Relaxed crystal structures

YBr3 (P63/m), relaxed in r2SCAN+rVV10:
{"group": "P6_3/m", "cell": {"a": 8.453, "c": 3.903}, "sites": [["Y", "2c", "1/3", "2/3", 0.25], ["Br", "6h", 0.4012, 0.1095, 0.25]]}

LuCl3 (P63/m), relaxed in r2SCAN+rVV10:
{"group": "P6_3/m", "cell": {"a": 7.81, "c": 3.653}, "sites": [["Lu", "2c", "1/3", "2/3", 0.25], ["Cl", "6h", 0.4037, 0.1097, 0.25]]}
